Relaxed surfaces of CrFeP2O8 (C2/m)

Miller indices refer to the conventional cell with roughly a = 7.8 Å, b = 5.2 Å, c = 6.2 Å, beta = 90.2°. A slab's termination, or an adsorbate's site, needn't be the most stable one. Unless it was free, the lattice is the bulk crystal's, which may come from another functional.

A (11-2) slab with O2H added as an adsorbate (8 Cr, 8 Fe, 1 H, 66 O and 16 P atoms, net moment 1 μB), relaxed in r2SCAN+U with the first 24 atoms held:
99
Lattice="9.3794 0 0 -1.0109 10.7195 0 0 0 25.1483" pbc="T T F"
O 1.993 10.555 6.528
O 6.678 10.558 6.522
O 1.325 1.847 6.648
O 6.014 1.851 6.649
O 1.669 4.729 6.918
O 6.356 4.733 6.919
O 2.541 7.158 7.015
O 7.227 7.162 7.015
P 2.556 1.151 7.255
P 7.245 1.153 7.253
O 3.602 2.251 7.318
O 8.29 2.253 7.318
Cr 0.42 3.335 7.48
Cr 5.107 3.339 7.481
Fe 1.976 8.911 7.548
Fe 6.662 8.916 7.547
P 2.404 5.784 7.743
P 7.092 5.788 7.743
O 3.827 5.207 8.084
O 8.515 5.212 8.084
O 0.233 8.605 8.225
O 4.92 8.604 8.226
O 2.135 0.633 8.628
O 6.827 0.628 8.625
O 1.659 6.088 9.042
O 6.346 6.089 9.043
O 2.816 9.265 9.319
O 7.51 9.258 9.319
O 0.688 3.438 9.46
O 5.386 3.434 9.461
P -0.388 8.79 9.621
P 4.296 8.795 9.616
O 4.454 1.173 9.844
O 9.147 1.174 9.84
Fe 0.069 5.444 9.872
Fe 4.75 5.444 9.869
Cr 2.879 0.185 10.279
Cr 7.577 0.177 10.273
O -0.42 7.437 10.393
O 4.26 7.438 10.375
P 0.534 2.267 10.527
P 5.228 2.263 10.527
O 0.272 9.793 10.521
O 4.96 9.793 10.52
O 3.233 4.748 10.851
O 7.918 4.759 10.865
O 1.976 1.825 10.957
O 6.667 1.813 10.956
O 1.116 5.684 11.697
O 5.805 5.71 11.703
O -0.148 2.762 11.785
O 4.553 2.761 11.788
P 2.565 5.24 12.124
P 7.242 5.256 12.124
O 1.795 8.453 12.138
O 6.513 8.462 12.108
O 3.506 0.093 12.27
O 8.224 0.09 12.264
Cr 0.224 7.315 12.389
Cr 4.904 7.357 12.353
Fe 3.002 2.123 12.772
Fe 7.699 2.072 12.77
O 8.022 6.335 12.821
O 3.327 6.369 12.755
P 2.465 9.459 13.029
P 7.171 9.451 13.024
O 2.43 4.077 13.187
O 7.082 4.08 13.189
O -0.734 8.965 13.335
O 3.947 8.992 13.318
O 1.43 1.425 13.604
O 6.092 1.445 13.606
O 0.98 6.834 14.046
O 5.677 7.001 14.02
O 1.847 9.632 14.429
O 6.54 9.655 14.411
O 3.941 2.331 14.612
O 8.623 2.3 14.551
P 0.665 1.72 14.892
P 5.371 1.729 14.92
O 4.121 5.363 15.108
Fe 0.104 9.327 15.096
Fe 4.803 9.308 15.082
Cr 7.362 4.167 15.161
Cr 2.778 4.058 15.312
P 5.205 6.385 15.338
O 8.868 5.263 15.391
P 0.537 6.359 15.423
O 0.517 0.342 15.613
O 5.237 0.349 15.63
O 1.381 2.758 15.742
O 6.119 2.78 15.743
O 6.398 5.636 15.961
O 1.762 5.664 16.079
O 0.103 7.685 16.133
O 4.752 7.669 16.126
O 3.335 3.85 17.156
H 2.511 5.488 17.357
O 3.109 4.876 17.948

A (11-2) slab (8 Cr, 8 Fe, 64 O and 16 P atoms), relaxed in r2SCAN+U with the first 24 atoms held:
96
Lattice="9.3794 0 0 -1.0109 10.7195 0 0 0 25.1483" pbc="T T F"
O 1.993 10.555 6.528
O 6.678 10.558 6.522
O 1.325 1.847 6.648
O 6.014 1.851 6.649
O 1.669 4.729 6.918
O 6.356 4.733 6.919
O 2.541 7.158 7.015
O 7.227 7.162 7.015
P 2.556 1.151 7.255
P 7.245 1.153 7.253
O 3.602 2.251 7.318
O 8.29 2.253 7.318
Cr 0.42 3.335 7.48
Cr 5.107 3.339 7.481
Fe 1.976 8.911 7.548
Fe 6.662 8.916 7.547
P 2.404 5.784 7.743
P 7.092 5.788 7.743
O 3.827 5.207 8.084
O 8.515 5.212 8.084
O 0.233 8.605 8.225
O 4.92 8.604 8.226
O 2.135 0.633 8.628
O 6.827 0.628 8.625
O 1.658 6.087 9.042
O 6.346 6.091 9.043
O 2.818 9.264 9.319
O 7.509 9.264 9.317
O 0.693 3.437 9.46
O 5.383 3.437 9.46
P -0.391 8.793 9.618
P 4.298 8.793 9.619
O 4.459 1.174 9.844
O 9.148 1.174 9.845
Fe 0.063 5.445 9.868
Fe 4.754 5.445 9.87
Cr 2.884 0.182 10.276
Cr 7.574 0.182 10.276
O -0.43 7.437 10.382
O 4.258 7.437 10.383
P 0.542 2.266 10.529
P 5.232 2.265 10.528
O 0.273 9.791 10.521
O 4.963 9.791 10.521
O 3.229 4.758 10.863
O 7.918 4.759 10.863
O 1.982 1.82 10.957
O 6.672 1.819 10.956
O 1.111 5.703 11.694
O 5.8 5.703 11.695
O -0.136 2.766 11.787
O 4.554 2.765 11.787
P 2.55 5.257 12.123
P 7.24 5.257 12.122
O 1.807 8.452 12.129
O 6.497 8.451 12.129
O 3.523 0.085 12.267
O 8.213 0.085 12.267
Cr 0.207 7.341 12.374
Cr 4.897 7.341 12.375
Fe 3.028 2.078 12.781
Fe 7.718 2.078 12.781
O 3.323 6.349 12.807
O 8.013 6.349 12.806
P 2.473 9.45 13.031
P 7.162 9.45 13.031
O 2.4 4.085 13.19
O 7.089 4.086 13.19
O -0.738 8.978 13.332
O 3.952 8.978 13.332
O 1.435 1.434 13.606
O 6.125 1.434 13.606
O 0.954 6.895 14.024
O 5.645 6.895 14.024
O 1.849 9.639 14.424
O 6.539 9.639 14.424
O 3.957 2.314 14.565
O 8.647 2.314 14.565
P 0.69 1.736 14.906
P 5.38 1.736 14.907
Fe 0.108 9.325 15.103
Fe 4.798 9.325 15.103
Cr 2.678 4.183 15.17
Cr 7.368 4.184 15.17
O 4.19 5.264 15.336
O 8.879 5.264 15.337
P 0.54 6.37 15.397
P 5.23 6.369 15.396
O 0.553 0.361 15.633
O 5.243 0.361 15.633
O 1.428 2.79 15.732
O 6.117 2.79 15.732
O 1.775 5.676 15.997
O 6.465 5.677 15.998
O 0.092 7.683 16.127
O 4.782 7.683 16.127
